Relaxed crystal structures

Ba2CuTaTe5 (Cmcm), relaxed in r2SCAN:
{"group": "Cmcm", "cell": {"a": 11.49, "b": 10.408, "c": 11.201}, "sites": [["Ba", "8e", 0.1893, 0, 0], ["Cu", "4c", 0, 0.1842, 0.25], ["Ta", "4c", 0, 0.4595, 0.25], ["Te", "4c", 0, 0.9453, 0.25], ["Te", "8f", 0, 0.3105, 0.0589], ["Te", "8g", 0.1761, 0.6175, 0.25]]}

Ba2CuTaTe5 (P-1), relaxed in r2SCAN:
{"group": "P-1", "cell": {"a": 7.187, "b": 6.944, "c": 49.634, "alpha": 90.93, "beta": 87.93, "gamma": 90}, "sites": [["Cu", "2i", 0.1248, 0.125, 0.001], ["Cu", "2i", 0.6247, 0.125, 0.0009], ["Cu", "2i", 0.1247, 0.6253, 0.0012], ["Cu", "2i", 0.6247, 0.6251, 0.0011], ["Te", "2i", 0.3656, 0.1309, 0.0388], ["Te", "2i", 0.865, 0.1308, 0.0388], ["Te", "2i", 0.3656, 0.6283, 0.0389], ["Te", "2i", 0.865, 0.6283, 0.0389], ["Te", "2i", 0.3438, 0.398, 0.1191], ["Te", "2i", 0.8465, 0.398, 0.1191], ["Te", "2i", 0.0984, 0.8848, 0.1059], ["Te", "2i", 0.5981, 0.8894, 0.1073], ["Ta", "2i", 0.0881, 0.1519, 0.1476], ["Ta", "2i", 0.5878, 0.1682, 0.1485], ["Ta", "2i", 0.3346, 0.788, 0.1467], ["Ta", "2i", 0.842, 0.7879, 0.1467], ["Te", "2i", 0.0813, 0.5507, 0.1747], ["Te", "2i", 0.5806, 0.5525, 0.1772], ["Te", "2i", 0.3299, 0.0593, 0.1881], ["Te", "2i", 0.8259, 0.0593, 0.1881], ["Ba", "2i", 0.0621, 0.2218, 0.2513], ["Ba", "2i", 0.5625, 0.7278, 0.2496], ["Te", "2i", 0.5613, 0.2316, 0.2547], ["Te", "2i", 0.0627, 0.7188, 0.2489], ["Ba", "2i", 0.5442, 0.2312, 0.3232], ["Ba", "2i", 0.0446, 0.7284, 0.3213], ["Te", "2i", 0.0445, 0.2282, 0.322], ["Te", "2i", 0.5446, 0.7312, 0.3214], ["Ba", "2i", 0.0266, 0.2374, 0.3933], ["Ba", "2i", 0.5268, 0.7381, 0.3928], ["Te", "2i", 0.5264, 0.2383, 0.394], ["Te", "2i", 0.0268, 0.7373, 0.3926], ["Ba", "2i", 0.5088, 0.246, 0.4647], ["Ba", "2i", 0.0089, 0.7458, 0.4642], ["Te", "2i", 0.0089, 0.2458, 0.4645], ["Te", "2i", 0.509, 0.746, 0.4641]]}

Ba2CuTaTe5 (P1), relaxed in r2SCAN:
{"group": "P1", "cell": {"a": 9.979, "b": 9.828, "c": 6.703, "alpha": 89.16, "beta": 88.84, "gamma": 61.46}, "sites": [["Ta", "1a", 0, 0, 0.02], ["Ta", "1a", 0.013, 0.0013, 0.4342], ["Te", "1a", 0.0092, 0.2429, 0.2211], ["Te", "1a", 0.2532, 0.7734, 0.2232], ["Te", "1a", 0.7589, 0.0026, 0.2783], ["Te", "1a", 1.0065, 0.7675, 0.7281], ["Te", "1a", 0.7685, 0.2049, 0.7374], ["Te", "1a", 0.2156, 0.0085, 0.7321], ["Ba", "1a", -0.0099, 0.3917, 0.7177], ["Ba", "1a", 0.39, 0.6186, 0.7186], ["Ba", "1a", 1.0115, 0.6127, 0.2214], ["Ba", "1a", 0.6144, 0.389, 0.2201], ["Te", "1a", 0.3458, 0.3096, -0.0337], ["Te", "1a", 0.6517, 0.7249, 0.9526], ["Te", "1a", 0.3344, 0.3321, 0.4718], ["Te", "1a", 0.6665, 0.6789, 0.4584], ["Cu", "1a", 0.4627, 0.0161, -0.1008], ["Cu", "1a", 0.7537, 0.9392, 0.9129]]}

Ba2CuTaTe5 (P-1), relaxed in r2SCAN:
{"group": "P-1", "cell": {"a": 12.363, "b": 10.543, "c": 5.642, "alpha": 74.92, "beta": 89.77, "gamma": 73.96}, "sites": [["Ba", "2i", 1.0026, 0.2053, 0.652], ["Ba", "2i", 0.3276, 0.8888, 0.2993], ["Te", "2i", 0.8541, 0.1302, 0.1884], ["Ta", "2i", 0.3241, 0.3153, -0.1539], ["Cu", "2i", 0.3255, 0.3143, 0.3478], ["Te", "2i", 0.1519, 0.2897, 0.1126], ["Te", "2i", 0.4992, 0.3211, 0.0892], ["Te", "2i", 0.2704, 0.5395, 0.4857], ["Te", "2i", 0.3897, 0.0898, 0.701]]}

Ba2CuTaTe5 (Pm), relaxed in r2SCAN:
{"group": "Pm", "cell": {"a": 6.946, "b": 7.18, "c": 49.353, "beta": 88.71}, "sites": [["Ba", "1a", 0, 0, 0], ["Ba", "1b", 0.5086, 0.5, -0.0017], ["Te", "1a", 0.4973, 0, -0.0029], ["Te", "1b", 0.0114, 0.5, 0.0034], ["Te", "1a", 0.9873, 0, 0.0707], ["Te", "1b", 0.4909, 0.5, 0.0702], ["Ba", "1a", 0.4877, 0, 0.0704], ["Ba", "1b", 0.9904, 0.5, 0.0723], ["Ba", "1a", 0.9772, 0, 0.1427], ["Ba", "1b", 0.478, 0.5, 0.1424], ["Te", "1a", 0.4773, 0, 0.1418], ["Te", "1b", 0.9779, 0.5, 0.1433], ["Te", "1a", 0.9662, 0, 0.2139], ["Te", "1b", 0.4665, 0.5, 0.2138], ["Ba", "1a", 0.4662, 0, 0.2141], ["Ba", "1b", 0.9664, 0.5, 0.2146], ["Ba", "1a", 0.955, 0, 0.2859], ["Ba", "1b", 0.4551, 0.5, 0.2858], ["Te", "1a", 0.4551, 0, 0.2854], ["Te", "1b", 0.9551, 0.5, 0.2858], ["Te", "1a", 0.9439, 0, 0.357], ["Te", "1b", 0.4439, 0.5, 0.357], ["Ba", "1a", 0.4438, 0, 0.3575], ["Ba", "1b", 0.9438, 0.5, 0.3576], ["Ba", "1a", 0.9326, 0, 0.4289], ["Ba", "1b", 0.4326, 0.5, 0.4289], ["Te", "1a", 0.4326, 0, 0.429], ["Te", "1b", 0.9326, 0.5, 0.4291], ["Te", "1a", 0.9215, 0, 0.4992], ["Te", "1b", 0.4215, 0.5, 0.4991], ["Ba", "1a", 0.4213, 0, 0.5002], ["Ba", "1b", 0.9214, 0.5, 0.5003], ["Te", "2c", 0.1599, 0.2499, 0.5708], ["Te", "2c", 0.6599, 0.2499, 0.5707], ["Cu", "1a", 0.1537, 0, 0.609], ["Cu", "1b", 0.1541, 0.5, 0.609], ["Cu", "1a", 0.654, 0, 0.6087], ["Cu", "1b", 0.6536, 0.5, 0.6087], ["Cu", "2c", 0.9035, 0.2495, 0.6109], ["Cu", "2c", 0.4035, 0.2505, 0.6109], ["Te", "1a", 0.8961, 0, 0.649], ["Te", "1b", 0.8961, 0.5, 0.6487], ["Te", "1a", 0.399, 0, 0.6488], ["Te", "1b", 0.3989, 0.5, 0.649], ["Te", "2c", 0.1347, 0.2504, 0.7162], ["Te", "1a", 0.6415, 0, 0.729], ["Te", "1b", 0.6412, 0.5, 0.7291], ["Ta", "2c", 0.3954, 0.249, 0.758], ["Ta", "1a", 0.0234, 0, 0.7564], ["Ta", "1b", 0.0228, 0.5, 0.7566], ["Te", "2c", 0.7769, 0.2497, 0.7856], ["Te", "1a", 0.2814, 0, 0.7984], ["Te", "1b", 0.2827, 0.5, 0.7983], ["Te", "1a", 0.7087, 0, 0.8541], ["Te", "1b", 0.7102, 0.5, 0.8551], ["Te", "2c", 0.2128, 0.2482, 0.8677], ["Ta", "1a", 0.9588, 0, 0.8967], ["Ta", "1b", 0.9725, 0.5, 0.897], ["Ta", "2c", 0.5961, 0.2469, 0.895], ["Te", "1a", 0.3506, 0, 0.9231], ["Te", "1b", 0.35, 0.5, 0.9255], ["Te", "2c", 0.8521, 0.2529, 0.9371]]}

Ba2CuTaTe5 (P1), relaxed in r2SCAN:
{"group": "P1", "cell": {"a": 7.146, "b": 6.887, "c": 50.138, "alpha": 90.43, "beta": 92.01, "gamma": 90.01}, "sites": [["Cu", "1a", 0.625, 0.125, 0.002], ["Cu", "1a", 0.1249, 0.6254, 0.0018], ["Cu", "1a", 0.8766, 0.8784, -0.0001], ["Cu", "1a", 0.3722, 0.8786, -0.0001], ["Cu", "1a", 0.8764, 0.372, -0.0003], ["Cu", "1a", 0.3724, 0.372, -0.0003], ["Te", "1a", 0.3759, 0.129, 0.0391], ["Te", "1a", 0.8924, 0.1285, 0.0391], ["Te", "1a", 0.3926, 0.6261, 0.0385], ["Te", "1a", 0.8754, 0.6263, 0.0386], ["Te", "1a", 0.6154, 0.8621, 0.9629], ["Te", "1a", 0.1151, 0.8789, 0.9623], ["Te", "1a", 0.6155, 0.3837, 0.9628], ["Te", "1a", 0.115, 0.3671, 0.9623], ["Te", "1a", 0.4034, 0.3996, 0.1175], ["Te", "1a", 0.9031, 0.3921, 0.1165], ["Te", "1a", 0.1535, 0.8807, 0.1055], ["Te", "1a", 0.6474, 0.8813, 0.1055], ["Ta", "1a", 0.1607, 0.1572, 0.1461], ["Ta", "1a", 0.6599, 0.1571, 0.146], ["Ta", "1a", 0.4103, 0.785, 0.1462], ["Ta", "1a", 0.9102, 0.7801, 0.1442], ["Te", "1a", 0.1598, 0.5426, 0.1755], ["Te", "1a", 0.6756, 0.5425, 0.1754], ["Te", "1a", 0.4204, 0.075, 0.1868], ["Te", "1a", 0.9199, 0.0499, 0.1853], ["Cu", "1a", 0.4248, 0.7137, 0.2034], ["Ba", "1a", 0.9373, 0.7335, 0.2479], ["Ba", "1a", 0.4394, 0.2363, 0.2555], ["Te", "1a", 0.4388, 0.7329, 0.2541], ["Te", "1a", 0.9397, 0.2393, 0.2564], ["Ba", "1a", 0.4562, 0.7379, 0.3245], ["Ba", "1a", 0.9563, 0.2389, 0.3246], ["Te", "1a", 0.9556, 0.739, 0.3222], ["Te", "1a", 0.4564, 0.2376, 0.3248], ["Ba", "1a", 0.9733, 0.7425, 0.3938], ["Ba", "1a", 0.4737, 0.2421, 0.3952], ["Te", "1a", 0.4735, 0.7421, 0.3945], ["Te", "1a", 0.9737, 0.2426, 0.3953], ["Ba", "1a", 0.4909, 0.7463, 0.4652], ["Ba", "1a", 0.991, 0.2464, 0.4656], ["Te", "1a", 0.9908, 0.7464, 0.4648], ["Te", "1a", 0.491, 0.2463, 0.4656], ["Ba", "1a", 0.5084, 0.2504, 0.536], ["Ba", "1a", 0.0083, 0.7503, 0.5356], ["Te", "1a", 0.0085, 0.2503, 0.5364], ["Te", "1a", 0.5083, 0.7504, 0.5356], ["Ba", "1a", 0.026, 0.2541, 0.6074], ["Ba", "1a", 0.5256, 0.7545, 0.606], ["Te", "1a", 0.5258, 0.2546, 0.6067], ["Te", "1a", 0.0256, 0.754, 0.6059], ["Ba", "1a", 0.5431, 0.2587, 0.6767], ["Ba", "1a", 0.043, 0.7576, 0.6766], ["Te", "1a", 0.0437, 0.2575, 0.679], ["Te", "1a", 0.5429, 0.759, 0.6764], ["Ba", "1a", 0.0619, 0.2628, 0.7532], ["Ba", "1a", 0.5599, 0.7603, 0.7457], ["Te", "1a", 0.5605, 0.2638, 0.7471], ["Te", "1a", 0.0596, 0.757, 0.7448], ["Cu", "1a", 0.5744, 0.2834, 0.7979], ["Te", "1a", 0.5789, 0.9222, 0.8145], ["Te", "1a", 0.0794, 0.9474, 0.8159], ["Te", "1a", 0.8395, 0.4545, 0.8258], ["Te", "1a", 0.3237, 0.4546, 0.8258], ["Ta", "1a", 0.589, 0.2126, 0.855], ["Ta", "1a", 0.0891, 0.2167, 0.857], ["Ta", "1a", 0.8393, 0.8404, 0.8552], ["Ta", "1a", 0.3387, 0.8403, 0.8552], ["Te", "1a", 0.8456, 0.1165, 0.8958], ["Te", "1a", 0.352, 0.1167, 0.8957], ["Te", "1a", 0.596, 0.598, 0.8837], ["Te", "1a", 0.0961, 0.6048, 0.8846]]}

Ba2CuTaTe5 (Pm), relaxed in r2SCAN:
{"group": "Pm", "cell": {"a": 6.942, "b": 7.188, "c": 50.072, "beta": 88.78}, "sites": [["Ba", "1a", 0, 0, 0], ["Ba", "1b", 0.5077, 0.5, 0.9984], ["Te", "1a", 0.4976, 0, 0.9975], ["Te", "1b", 0.0104, 0.5, 0.0033], ["Te", "1a", -0.0123, 0, 0.0697], ["Te", "1b", 0.4912, 0.5, 0.0692], ["Ba", "1a", 0.4881, 0, 0.0695], ["Ba", "1b", -0.0093, 0.5, 0.0713], ["Ba", "1a", -0.0221, 0, 0.1407], ["Ba", "1b", 0.4788, 0.5, 0.1404], ["Te", "1a", 0.478, 0, 0.1398], ["Te", "1b", -0.0213, 0.5, 0.1412], ["Te", "1a", -0.0326, 0, 0.2109], ["Te", "1b", 0.4677, 0.5, 0.2108], ["Ba", "1a", 0.4674, 0, 0.211], ["Ba", "1b", -0.0325, 0.5, 0.2115], ["Ba", "1a", -0.0434, 0, 0.2818], ["Ba", "1b", 0.4566, 0.5, 0.2817], ["Te", "1a", 0.4566, 0, 0.2813], ["Te", "1b", -0.0433, 0.5, 0.2817], ["Te", "1a", -0.0542, 0, 0.3519], ["Te", "1b", 0.4458, 0.5, 0.3519], ["Ba", "1a", 0.4457, 0, 0.3523], ["Ba", "1b", -0.0543, 0.5, 0.3525], ["Ba", "1a", -0.0651, 0, 0.4229], ["Ba", "1b", 0.4349, 0.5, 0.4229], ["Te", "1a", 0.4349, 0, 0.4227], ["Te", "1b", -0.0651, 0.5, 0.4228], ["Te", "1a", -0.0758, 0, 0.4924], ["Te", "1b", 0.4242, 0.5, 0.4924], ["Ba", "1a", 0.4242, 0, 0.4927], ["Ba", "1b", -0.0759, 0.5, 0.4927], ["Te", "1a", 0.1622, 0, 0.5694], ["Te", "1b", 0.1622, 0.5, 0.5694], ["Te", "1a", 0.6619, 0, 0.5693], ["Te", "1b", 0.6622, 0.5, 0.5693], ["Cu", "1a", 0.406, 0, 0.6088], ["Cu", "1b", 0.406, 0.5, 0.6091], ["Cu", "1a", 0.906, 0, 0.609], ["Cu", "1b", 0.9061, 0.5, 0.6088], ["Cu", "2c", 0.1565, 0.25, 0.6069], ["Cu", "2c", 0.6563, 0.25, 0.6066], ["Te", "2c", 0.4021, 0.2495, 0.6463], ["Te", "2c", 0.8988, 0.2506, 0.6462], ["Te", "2c", 0.1375, 0.2498, 0.7207], ["Te", "1a", 0.642, 0, 0.7319], ["Te", "1b", 0.6431, 0.5, 0.7319], ["Ta", "2c", 0.4026, 0.2513, 0.7615], ["Ta", "1a", 1.02, 0, 0.7601], ["Ta", "1b", 1.0221, 0.5, 0.7601], ["Te", "2c", 0.78, 0.2503, 0.7892], ["Te", "1a", 0.2847, 0, 0.8007], ["Te", "1b", 0.2854, 0.5, 0.801], ["Te", "1a", 0.7011, 0, 0.8565], ["Te", "1b", 0.7028, 0.5, 0.8576], ["Te", "2c", 0.2056, 0.248, 0.8695], ["Ta", "1a", 0.9529, 0, 0.8983], ["Ta", "1b", 0.9677, 0.5, 0.8986], ["Ta", "2c", 0.5885, 0.246, 0.8967], ["Te", "1a", 0.3449, 0, 0.9247], ["Te", "1b", 0.3443, 0.5, 0.9268], ["Te", "2c", 0.8465, 0.2531, 0.938]]}

Ba2CuTaTe5 (P1), relaxed in r2SCAN:
{"group": "P1", "cell": {"a": 7.077, "b": 7.23, "c": 52.786, "alpha": 90.34, "beta": 91.31, "gamma": 91.36}, "sites": [["Ba", "1a", 0.02, 0.98, 0], ["Cu", "1a", 0.6787, 0.3498, 1.0155], ["Te", "1a", 0.5266, 1.0404, 0.0052], ["Te", "1a", 0.0205, 0.4615, 1.0089], ["Ta", "1a", 0.8746, 0.5575, 0.0534], ["Te", "1a", 0.5082, 0.5385, 0.0484], ["Te", "1a", -0.0091, 0.8998, 0.0632], ["Ba", "1a", 0.5235, 0.0684, 0.0737], ["Cu", "1a", 1.0694, 0.7047, 0.1032], ["Te", "1a", 0.9707, 0.3624, 0.093], ["Te", "1a", 0.4268, 0.6859, 0.1134], ["Ta", "1a", 0.2626, -0.116, 0.1475], ["Te", "1a", -0.1042, 0.8766, 0.1388], ["Te", "1a", 0.4102, 0.2219, 0.1465], ["Ba", "1a", 0.9625, 0.4073, 0.1672], ["Cu", "1a", 0.4508, 0.0693, 0.1912], ["Te", "1a", 0.3194, 0.7314, 0.1916], ["Te", "1a", 0.8036, 0.038, 0.2045], ["Ta", "1a", 0.6255, 0.2438, 0.2365], ["Te", "1a", 0.2711, 0.2718, 0.2225], ["Te", "1a", 0.7814, 0.5715, 0.2351], ["Ba", "1a", 0.1084, -0.0902, 0.261], ["Cu", "1a", 0.8177, 0.4191, 0.2803], ["Te", "1a", 0.6532, 1.0881, 0.2812], ["Te", "1a", 0.1761, 0.4239, 0.2914], ["Ta", "1a", 0.9919, 0.5994, 0.3264], ["Te", "1a", 0.6412, 0.6213, 0.3119], ["Te", "1a", 0.1057, 0.9451, 0.3294], ["Ba", "1a", 0.485, 0.2562, 0.3499], ["Cu", "1a", 1.1749, 0.7708, 0.3724], ["Te", "1a", 0.0287, 0.4289, 0.37], ["Te", "1a", 0.5377, 0.7823, 0.3789], ["Ta", "1a", 0.3771, -0.0529, 0.4167], ["Te", "1a", 0.0118, 0.9369, 0.4092], ["Te", "1a", 0.5019, 0.2945, 0.4193], ["Ba", "1a", 1.0572, 0.4802, 0.4403], ["Cu", "1a", 0.5606, 0.1244, 0.4627], ["Te", "1a", 0.4573, 0.7738, 0.4588], ["Te", "1a", 0.9146, 0.0946, 0.4743], ["Ta", "1a", 0.7496, 0.2921, 0.5081], ["Te", "1a", 0.3849, 0.2946, 0.4982], ["Te", "1a", 0.8958, 0.6299, 0.5094], ["Ba", "1a", 0.4385, -0.1973, 0.53], ["Cu", "1a", 0.9321, 0.4682, 0.5536], ["Te", "1a", 0.81, 0.1206, 0.5508], ["Te", "1a", 0.2848, 0.4263, 0.5652], ["Ta", "1a", 1.1263, 0.6319, 0.5988], ["Te", "1a", 0.7584, 0.6412, 0.5896], ["Te", "1a", 0.2883, 0.9647, 0.5995], ["Ba", "1a", 0.8071, 0.1248, 0.6184], ["Cu", "1a", 0.3131, -0.2013, 0.6439], ["Te", "1a", 0.1685, 0.4694, 0.6419], ["Te", "1a", 0.6458, -0.247, 0.6641], ["Ta", "1a", 0.4639, -0.0029, 0.6887], ["Te", "1a", 0.1188, 1.0167, 0.6719], ["Te", "1a", 0.6631, 0.2883, 0.6797], ["Te", "1a", -0.0235, 0.5017, 0.7378], ["Te", "1a", 0.4581, 0.9769, 0.7397], ["Ba", "1a", -0.0431, 1.0008, 0.7341], ["Ba", "1a", 0.4721, 0.4899, 0.7342], ["Ba", "1a", -0.0163, 0.4968, 0.8024], ["Ba", "1a", 0.4826, 0.9949, 0.8058], ["Te", "1a", 0.4841, 0.493, 0.8021], ["Te", "1a", -0.0179, 0.9973, 0.8021], ["Te", "1a", -0.0052, 0.4976, 0.8699], ["Te", "1a", 0.4953, 0.9996, 0.8707], ["Ba", "1a", 0.4948, 0.4994, 0.8703], ["Ba", "1a", -0.0051, 0.9977, 0.8691], ["Ba", "1a", 0.0044, 0.4967, 0.9355], ["Ba", "1a", 0.5088, 1.0068, 0.9379], ["Te", "1a", 0.5051, 0.507, 0.9359], ["Te", "1a", 0.0081, 0.9966, 0.9359]]}

Ba2CuTaTe5 (C2/m), relaxed in r2SCAN:
{"group": "C2/m", "cell": {"a": 99.553, "b": 7.164, "c": 6.936, "beta": 90.01}, "sites": [["Ba", "4i", 0.1252, 0, 0.0049], ["Ba", "4i", 0.1618, 0, 0.5011], ["Ba", "4i", 0.1966, 0, 0.0002], ["Ba", "4i", 0.2324, 0, 0.5001], ["Ba", "4i", 0.2678, 0, 0.0002], ["Ba", "4i", 0.3033, 0, 0.5004], ["Ba", "4i", 0.339, 0, 0.0009], ["Ba", "4i", 0.374, 0, 0.4996], ["Cu", "4i", 0.0065, 0, 0.1562], ["Cu", "4i", 0.4935, 0, 0.8436], ["Cu", "8j", 0.0064, 0.2497, 0.6573], ["Ta", "4i", 0.0746, 0, 0.4442], ["Ta", "4i", 0.4256, 0, 0.5732], ["Ta", "8j", 0.0739, 0.2561, 0.0592], ["Te", "4i", 0.0199, 0, 0.8415], ["Te", "4i", 0.0544, 0, 0.1665], ["Te", "4i", 0.0891, 0, 0.8224], ["Te", "4i", 0.1276, 0, 0.5083], ["Te", "4i", 0.161, 0, 0.0012], ["Te", "4i", 0.1971, 0, 0.5002], ["Te", "4i", 0.2323, 0, 0.0001], ["Te", "4i", 0.2678, 0, 0.5002], ["Te", "4i", 0.3034, 0, 0.0004], ["Te", "4i", 0.3388, 0, 0.5012], ["Te", "4i", 0.3748, 0, 0.0018], ["Te", "4i", 0.4118, 0, 0.1801], ["Te", "4i", 0.4464, 0, 0.8362], ["Te", "4i", 0.4801, 0, 0.1591], ["Te", "8j", 0.0198, 0.2498, 0.3427], ["Te", "8j", 0.0598, 0.252, 0.6743], ["Te", "8j", 0.0945, 0.2473, 0.328]]}

Ba2CuTaTe5 (P-1), relaxed in r2SCAN:
{"group": "P-1", "cell": {"a": 7.146, "b": 7.069, "c": 49.609, "alpha": 90.25, "beta": 92.67, "gamma": 89.97}, "sites": [["Ta", "2i", 0.1355, 0.2005, -0.0004], ["Ta", "2i", 0.6159, 0.1854, 0.0002], ["Te", "2i", 0.385, 0.0831, 0.0407], ["Te", "2i", 0.8897, 0.0848, 0.0388], ["Te", "2i", 0.1364, 0.5772, 0.0295], ["Te", "2i", 0.6321, 0.571, 0.0296], ["Te", "2i", 0.4081, 0.43, 0.1055], ["Te", "2i", 0.9085, 0.4243, 0.1059], ["Te", "2i", 0.1387, 0.8863, 0.1074], ["Te", "2i", 0.6769, 0.8835, 0.1074], ["Ta", "2i", 0.1717, 0.5786, 0.1441], ["Ta", "2i", 0.6702, 0.5734, 0.1445], ["Cu", "2i", 0.1681, 0.2124, 0.128], ["Cu", "2i", 0.663, 0.21, 0.128], ["Cu", "2i", 0.1722, 0.9455, 0.1589], ["Cu", "2i", 0.6781, 0.944, 0.1589], ["Te", "2i", 0.4328, 0.7374, 0.1819], ["Te", "2i", 0.9327, 0.7318, 0.1823], ["Te", "2i", 0.1913, 0.2695, 0.18], ["Te", "2i", 0.6745, 0.2697, 0.1801], ["Ba", "2i", 0.1686, 0.492, 0.2513], ["Ba", "2i", 0.6697, 0.9954, 0.2511], ["Te", "2i", 0.6695, 0.4958, 0.2521], ["Te", "2i", 0.171, 0.9905, 0.2522], ["Ba", "2i", 0.6923, 0.4951, 0.3223], ["Ba", "2i", 0.1926, 0.994, 0.3222], ["Te", "2i", 0.1921, 0.4938, 0.3219], ["Te", "2i", 0.6925, 0.9952, 0.3217], ["Ba", "2i", 0.2154, 0.4965, 0.3932], ["Ba", "2i", 0.7155, 0.9969, 0.3932], ["Te", "2i", 0.7154, 0.4969, 0.3934], ["Te", "2i", 0.2156, 0.9965, 0.3934], ["Ba", "2i", 0.7385, 0.499, 0.4645], ["Ba", "2i", 0.2385, 0.9988, 0.4645], ["Te", "2i", 0.2385, 0.4988, 0.4644], ["Te", "2i", 0.7385, 0.999, 0.4643]]}

CuTaTe3 (P2/m), relaxed in r2SCAN:
{"group": "P2/m", "cell": {"a": 6.731, "b": 3.716, "c": 21.609, "beta": 91.81}, "sites": [["Cu", "2m", 0.1589, 0, 0.47], ["Cu", "2n", 0.3401, 0.5, 0.53], ["Ta", "2m", 0.4232, 0, 0.1568], ["Ta", "2n", 0.0285, 0.5, 0.1613], ["Te", "2m", 0.1508, 0, 0.2505], ["Te", "2m", 0.1729, 0, 0.5916], ["Te", "2m", 0.2049, 0, 0.9093], ["Te", "2n", 0.2977, 0.5, 0.0675], ["Te", "2n", 0.3281, 0.5, 0.4089], ["Te", "2n", 0.3446, 0.5, 0.7716]]}

Ba2CuTaTe5 (Pm), relaxed in r2SCAN:
{"group": "Pm", "cell": {"a": 6.793, "b": 7.251, "c": 55.97, "beta": 90.33}, "sites": [["Ba", "1a", 0, 0, 0], ["Ba", "1b", 0.4931, 0.5, 0.0005], ["Te", "1a", 0.4978, 0, 0.0009], ["Te", "1b", -0.0053, 0.5, 0.0013], ["Te", "1a", -0.0003, 0, 0.0629], ["Te", "1b", 0.498, 0.5, 0.0631], ["Ba", "1a", 0.4998, 0, 0.0635], ["Ba", "1b", -0.0021, 0.5, 0.0637], ["Ba", "1a", 0.002, 0, 0.1265], ["Ba", "1b", 0.5015, 0.5, 0.1266], ["Te", "1a", 0.502, 0, 0.1265], ["Te", "1b", 0.0015, 0.5, 0.1266], ["Te", "1a", 0.0048, 0, 0.1896], ["Te", "1b", 0.5047, 0.5, 0.1897], ["Ba", "1a", 0.5048, 0, 0.1899], ["Ba", "1b", 0.0047, 0.5, 0.19], ["Ba", "1a", 0.0079, 0, 0.2531], ["Ba", "1b", 0.5078, 0.5, 0.2531], ["Te", "1a", 0.5079, 0, 0.2529], ["Te", "1b", 0.0078, 0.5, 0.253], ["Te", "1a", 0.0111, 0, 0.316], ["Te", "1b", 0.5109, 0.5, 0.3161], ["Ba", "1a", 0.5111, 0, 0.3163], ["Ba", "1b", 0.0109, 0.5, 0.3165], ["Ba", "1a", 0.0145, 0, 0.3796], ["Ba", "1b", 0.5139, 0.5, 0.3798], ["Te", "1a", 0.5146, 0, 0.3792], ["Te", "1b", 0.0139, 0.5, 0.3797], ["Te", "1a", 0.0193, 0, 0.442], ["Te", "1b", 0.5163, 0.5, 0.4424], ["Ba", "1a", 0.5182, 0, 0.442], ["Ba", "1b", 0.0164, 0.5, 0.4422], ["Te", "1a", 0.6476, 0, 0.5059], ["Ta", "1a", 0.8907, 0, 0.5417], ["Cu", "1a", 0.438, 0, 0.5439], ["Te", "2c", 0.1613, 0.2623, 0.5427], ["Te", "1a", 0.6691, 0, 0.5815], ["Cu", "2c", 0.9467, 0.2491, 0.5805], ["Te", "1b", 0.6715, 0.5, 0.5797], ["Te", "2c", 0.1661, 0.2375, 0.6184], ["Ta", "1b", 0.8991, 0.5, 0.6192], ["Cu", "1b", 0.4425, 0.5, 0.6174], ["Te", "1b", 0.6524, 0.5, 0.6556], ["Te", "1a", 0.6526, 0, 0.6605], ["Ta", "1a", 0.9025, 0, 0.6969], ["Cu", "1a", 0.4468, 0, 0.6987], ["Te", "2c", 0.17, 0.2623, 0.6977], ["Te", "1a", 0.679, 0, 0.7364], ["Cu", "2c", 0.9548, 0.2505, 0.7357], ["Te", "1b", 0.6768, 0.5, 0.7346], ["Te", "2c", 0.1722, 0.2378, 0.7736], ["Ta", "1b", 0.9006, 0.5, 0.7745], ["Cu", "1b", 0.449, 0.5, 0.7722], ["Te", "1b", 0.6612, 0.5, 0.8103], ["Te", "2c", 0.9075, 0.25, 0.8685], ["Te", "1a", 0.4007, 0, 0.8766], ["Te", "1b", 0.3967, 0.5, 0.8771], ["Ta", "2c", 0.6275, 0.2501, 0.9044], ["Ta", "1a", 0.0293, 0, 0.9035], ["Ta", "1b", 0.0225, 0.5, 0.9036], ["Te", "2c", 0.2536, 0.2512, 0.9314], ["Te", "1a", 0.7439, 0, 0.9391], ["Te", "1b", 0.7451, 0.5, 0.9394]]}

Ba2CuTaTe5 (P21/c), relaxed in r2SCAN:
{"group": "P2_1/c", "cell": {"a": 15.374, "b": 12.926, "c": 14.243, "beta": 109.75}, "sites": [["Ba", "4e", 0.1312, 0.2361, 0.3567], ["Ba", "4e", 0.2987, 0.0313, 0.6817], ["Ba", "4e", 0.3082, 0.0294, 0.2057], ["Ba", "4e", 0.3337, 0.7487, 0.949], ["Cu", "4e", 0.0423, 0.1338, 0.0898], ["Cu", "4e", 0.0729, 0.5407, 0.8194], ["Ta", "4e", 0.0859, 0.5577, 0.3255], ["Ta", "4e", 0.4681, 0.7491, 0.2666], ["Te", "4e", 0.0394, 0.5591, 0.6307], ["Te", "4e", 0.0505, 0.5595, 0.1327], ["Te", "4e", 0.0788, 0.7501, 0.3812], ["Te", "4e", 0.1826, 0.2432, 0.1164], ["Te", "4e", 0.2435, 0.0009, 0.4184], ["Te", "4e", 0.2524, 0.0163, 0.9175], ["Te", "4e", 0.2866, 0.747, 0.6727], ["Te", "4e", 0.4372, 0.2472, 0.853], ["Te", "4e", 0.4951, 0.0941, 0.6127], ["Te", "4e", 0.4977, 0.5837, 0.3762]]}
